Relaxed structures: C2/m Nb2Se(001) on R-3m BaSiF6(10-10)

4 cells of Nb2Se(001) on 2 of BaSiF6(10-10), with [010] along [0001]; the film is strained by +1.9% and +1.2% in the plane and −1.2% along its normal. The learned potential PET-MAD placed the film on the substrate, for up to three pairs of terminations. DFT then relaxed up to 6 Å on each side of the interface, with the rest of the substrate held and the rest of the film rigid, and the same atoms of each slab alone.

The interface (18 Ba, 108 F, 64 Nb, 32 Se and 18 Si atoms), relaxed in r2SCAN+rVV10:
240
Lattice="6.9385 0 0 0 14.2622 0 0 0 50.4" pbc="T T F"
F 4.619 7.128 6.623
F 4.619 14.259 6.623
F 6.694 1.175 7.281
F 6.703 5.965 7.282
F 6.694 8.306 7.281
F 6.703 13.097 7.282
Si 5.69 0.002 7.917
Si 5.69 7.133 7.917
Ba 2.178 0.002 8.098
Ba 2.178 7.133 8.098
F 4.68 1.203 8.644
F 4.688 5.926 8.646
F 4.68 8.334 8.644
F 4.688 13.057 8.646
F 0.153 3.567 8.746
F 0.153 10.698 8.746
F 2.195 2.389 9.283
F 2.198 4.743 9.282
F 2.195 9.52 9.283
F 2.198 11.874 9.282
F 6.655 0.005 9.361
F 6.655 7.136 9.361
Si 1.205 3.567 10.027
Si 1.205 10.698 10.027
Ba 4.721 3.567 10.062
Ba 4.721 10.698 10.062
F 2.455 0 10.784
F 0.265 2.373 10.785
F 0.264 4.763 10.784
F 2.455 7.131 10.784
F 0.265 9.504 10.785
F 0.264 11.894 10.784
F 2.275 3.567 11.345
F 2.275 10.698 11.345
F 4.457 1.182 11.461
F 4.459 5.947 11.462
F 4.457 8.313 11.461
F 4.459 13.078 11.462
Ba 6.924 0.003 12.123
Ba 6.924 7.134 12.123
Si 3.466 0 12.156
Si 3.466 7.131 12.156
F 2.47 1.187 12.838
F 4.782 3.566 12.84
F 2.47 5.944 12.838
F 2.47 8.319 12.838
F 4.783 10.697 12.84
F 2.47 13.075 12.838
F 4.469 0 13.524
F 6.782 2.378 13.526
F 6.782 4.753 13.526
F 4.469 7.131 13.524
F 6.782 9.509 13.526
F 6.782 11.884 13.526
Ba 2.313 3.566 14.211
Si 5.782 3.566 14.211
Ba 2.313 10.697 14.211
Si 5.782 10.697 14.211
F 0.157 0 14.899
F 4.782 2.378 14.897
F 4.782 4.753 14.897
F 0.157 7.131 14.899
F 4.783 9.509 14.897
F 4.783 11.884 14.897
F 2.156 1.187 15.584
F 6.782 3.566 15.583
F 2.156 5.944 15.584
F 2.156 8.319 15.584
F 6.782 10.697 15.583
F 2.156 13.075 15.584
Si 1.156 0 16.27
Ba 4.626 0 16.27
Si 1.156 7.131 16.27
Ba 4.626 7.131 16.27
F 0.157 1.187 16.956
F 2.47 3.566 16.957
F 0.157 5.944 16.956
F 0.157 8.319 16.956
F 2.47 10.697 16.957
F 0.157 13.075 16.956
F 2.156 0 17.641
F 4.469 2.378 17.643
F 4.469 4.753 17.643
F 2.156 7.131 17.641
F 4.469 9.509 17.643
F 4.469 11.884 17.643
Ba 0 3.566 18.329
Si 3.469 3.566 18.329
Ba 0 10.697 18.329
Si 3.469 10.697 18.329
F 4.783 0 19.016
F 2.47 2.378 19.014
F 2.47 4.753 19.014
F 4.783 7.131 19.016
F 2.47 9.509 19.014
F 2.47 11.884 19.014
F 6.782 1.187 19.701
F 4.469 3.566 19.7
F 6.782 5.944 19.701
F 6.782 8.319 19.701
F 4.469 10.697 19.7
F 6.782 13.075 19.701
Ba 2.326 0.002 20.381
Ba 2.307 7.133 20.375
Si 5.778 7.13 20.388
Si 5.792 14.258 20.391
F 4.784 13.07 21.05
F 4.799 1.17 21.092
F 4.776 5.943 21.072
F 4.79 8.322 21.077
F 0.078 3.578 21.19
F 0.079 10.755 21.2
F 2.085 2.366 21.705
F 2.102 9.551 21.71
F 2.09 4.75 21.809
F 6.781 7.115 21.757
F 2.078 11.944 21.818
F 6.812 14.244 21.751
Si 1.143 3.532 22.517
Ba 4.572 3.569 22.456
Si 1.148 10.688 22.524
Ba 4.577 10.737 22.48
F 2.466 7.18 23.028
F 2.79 0.13 23.237
F 0.169 2.324 23.207
F 0.157 9.482 23.221
F 0.15 4.697 23.287
F 0.174 11.837 23.318
F 4.885 13.243 23.703
F 2.207 3.454 23.788
F 4.452 5.994 23.819
F 2.21 10.646 23.794
F 4.39 8.382 23.876
F 4.693 1.36 23.959
Si 3.352 7.148 24.468
Ba 6.885 7.099 24.483
Ba 0.448 14.231 24.493
Si 3.871 0.018 24.564
F 2.382 5.925 25.042
F 2.296 8.265 25.142
F 3.018 12.985 25.145
F 2.843 0.999 25.494
F 5.083 14.258 25.79
F 4.351 7.161 25.86
Se 0.765 2.626 27.771
Se 6.057 9.762 27.78
Se 4.274 2.769 27.854
Se 2.578 9.885 27.873
Nb 2.629 0.747 28.047
Nb 5.853 0.713 28.05
Nb 4.216 7.848 28.084
Nb 0.964 7.863 28.08
Se 6.063 5.85 28.233
Se 0.79 13.004 28.197
Se 2.551 5.752 28.252
Se 4.243 12.88 28.301
Nb 6.033 3.502 29.848
Nb 2.528 3.502 29.86
Nb 4.301 10.625 29.864
Nb 0.803 10.651 29.866
Nb 0.807 1.019 30.077
Nb 4.267 1.021 30.126
Nb 6.037 8.145 30.093
Nb 2.541 8.155 30.14
Nb 0.819 5.828 30.267
Nb 4.298 5.836 30.256
Nb 2.509 12.969 30.268
Nb 6.024 12.971 30.259
Nb 0.812 3.365 32.118
Nb 4.283 3.377 32.113
Nb 2.549 10.51 32.118
Nb 6.021 10.502 32.12
Nb 2.549 1.096 32.325
Nb 6.018 1.096 32.325
Nb 0.814 8.227 32.325
Nb 4.284 8.227 32.325
Nb 2.548 5.778 32.55
Nb 6.018 5.778 32.55
Nb 0.814 12.909 32.55
Nb 4.283 12.909 32.55
Se 2.549 3.385 34.097
Se 6.018 3.385 34.097
Se 0.814 10.516 34.097
Se 4.283 10.516 34.097
Se 0.814 6.478 34.506
Se 4.283 6.478 34.506
Se 2.549 13.609 34.506
Se 6.018 13.609 34.506
Nb 0.815 1.363 34.645
Nb 4.284 1.363 34.645
Nb 2.549 8.494 34.645
Nb 6.018 8.494 34.645
Nb 2.549 0.316 36.948
Nb 6.018 0.316 36.948
Nb 0.814 7.447 36.948
Nb 4.284 7.447 36.948
Se 0.814 2.331 37.086
Se 4.283 2.331 37.086
Se 2.549 9.462 37.086
Se 6.018 9.462 37.086
Se 2.549 5.424 37.495
Se 6.018 5.424 37.495
Se 0.815 12.556 37.495
Se 4.284 12.556 37.495
Nb 2.549 3.033 39.041
Nb 6.018 3.033 39.041
Nb 0.815 10.164 39.041
Nb 4.284 10.164 39.041
Nb 0.815 0.583 39.267
Nb 4.284 0.583 39.267
Nb 2.549 7.714 39.267
Nb 6.019 7.714 39.267
Nb 0.815 5.444 39.471
Nb 4.284 5.444 39.471
Nb 2.55 12.576 39.471
Nb 6.019 12.576 39.471
Nb 0.81 3.021 41.317
Nb 4.279 3.021 41.317
Nb 2.545 10.152 41.317
Nb 6.014 10.152 41.317
Nb 2.545 0.682 41.516
Nb 6.014 0.682 41.516
Nb 0.811 7.813 41.516
Nb 4.28 7.813 41.516
Nb 2.546 5.326 41.764
Nb 6.016 5.326 41.764
Nb 0.812 12.457 41.764
Nb 4.281 12.457 41.764
Se 2.545 3.017 43.346
Se 6.014 3.017 43.346
Se 0.811 10.148 43.346
Se 4.28 10.148 43.346
Nb 0.81 1 43.528
Nb 4.279 1 43.528
Nb 2.545 8.131 43.528
Nb 6.014 8.131 43.528
Se 0.81 6.132 43.763
Se 4.279 6.132 43.763
Se 2.545 13.263 43.763
Se 6.014 13.263 43.763

The strained slab of C2/m Nb2Se(001) alone (64 Nb and 32 Se atoms), relaxed in r2SCAN+rVV10:
96
Lattice="6.9385 0 0 0 14.2622 0 0 0 30.24" pbc="T T F"
Se 0.846 2.745 7.154
Se 4.315 2.744 7.154
Se 2.58 9.874 7.154
Se 6.049 9.877 7.155
Nb 2.579 0.776 7.409
Nb 6.051 0.776 7.409
Nb 0.842 7.907 7.409
Nb 4.318 7.908 7.409
Se 2.58 5.867 7.558
Se 6.049 5.864 7.557
Se 0.846 12.996 7.558
Se 4.315 12.998 7.558
Nb 2.58 3.556 9.186
Nb 6.049 3.555 9.186
Nb 0.846 10.686 9.186
Nb 4.314 10.687 9.186
Nb 0.846 1.054 9.426
Nb 4.315 1.053 9.425
Nb 2.58 8.184 9.425
Nb 6.05 8.185 9.426
Nb 0.846 5.869 9.587
Nb 4.315 5.869 9.587
Nb 2.58 13 9.587
Nb 6.05 13 9.587
Nb 0.846 3.403 11.436
Nb 4.315 3.403 11.436
Nb 2.58 10.534 11.436
Nb 6.05 10.534 11.436
Nb 2.58 1.129 11.645
Nb 6.05 1.129 11.645
Nb 0.846 8.26 11.645
Nb 4.315 8.26 11.645
Nb 2.58 5.811 11.871
Nb 6.049 5.811 11.871
Nb 0.845 12.942 11.871
Nb 4.314 12.942 11.871
Se 2.58 3.418 13.418
Se 6.05 3.418 13.418
Se 0.846 10.549 13.418
Se 4.315 10.549 13.418
Se 0.846 6.511 13.827
Se 4.315 6.511 13.827
Se 2.58 13.642 13.827
Se 6.05 13.642 13.827
Nb 0.846 1.396 13.965
Nb 4.315 1.396 13.965
Nb 2.581 8.527 13.965
Nb 6.05 8.527 13.965
Nb 2.58 0.349 16.269
Nb 6.05 0.349 16.269
Nb 0.846 7.48 16.269
Nb 4.315 7.48 16.269
Se 0.846 2.364 16.407
Se 4.315 2.364 16.407
Se 2.58 9.495 16.407
Se 6.05 9.495 16.407
Se 2.581 5.457 16.815
Se 6.05 5.457 16.815
Se 0.846 12.589 16.815
Se 4.315 12.589 16.815
Nb 2.581 3.066 18.361
Nb 6.05 3.066 18.361
Nb 0.846 10.197 18.361
Nb 4.315 10.197 18.361
Nb 0.846 0.616 18.588
Nb 4.315 0.616 18.588
Nb 2.581 7.747 18.588
Nb 6.05 7.747 18.588
Nb 0.846 5.478 18.791
Nb 4.316 5.478 18.791
Nb 2.581 12.609 18.791
Nb 6.05 12.609 18.791
Nb 0.841 3.054 20.637
Nb 4.311 3.054 20.637
Nb 2.576 10.186 20.637
Nb 6.045 10.186 20.637
Nb 2.577 0.715 20.836
Nb 6.046 0.715 20.836
Nb 0.842 7.846 20.836
Nb 4.311 7.846 20.836
Nb 2.578 5.359 21.084
Nb 6.047 5.359 21.084
Nb 0.843 12.49 21.084
Nb 4.312 12.49 21.084
Se 2.577 3.05 22.666
Se 6.046 3.05 22.666
Se 0.842 10.181 22.666
Se 4.311 10.181 22.666
Nb 0.842 1.033 22.848
Nb 4.311 1.033 22.848
Nb 2.576 8.164 22.848
Nb 6.045 8.164 22.848
Se 0.841 6.165 23.084
Se 4.311 6.165 23.084
Se 2.576 13.296 23.084
Se 6.045 13.296 23.084
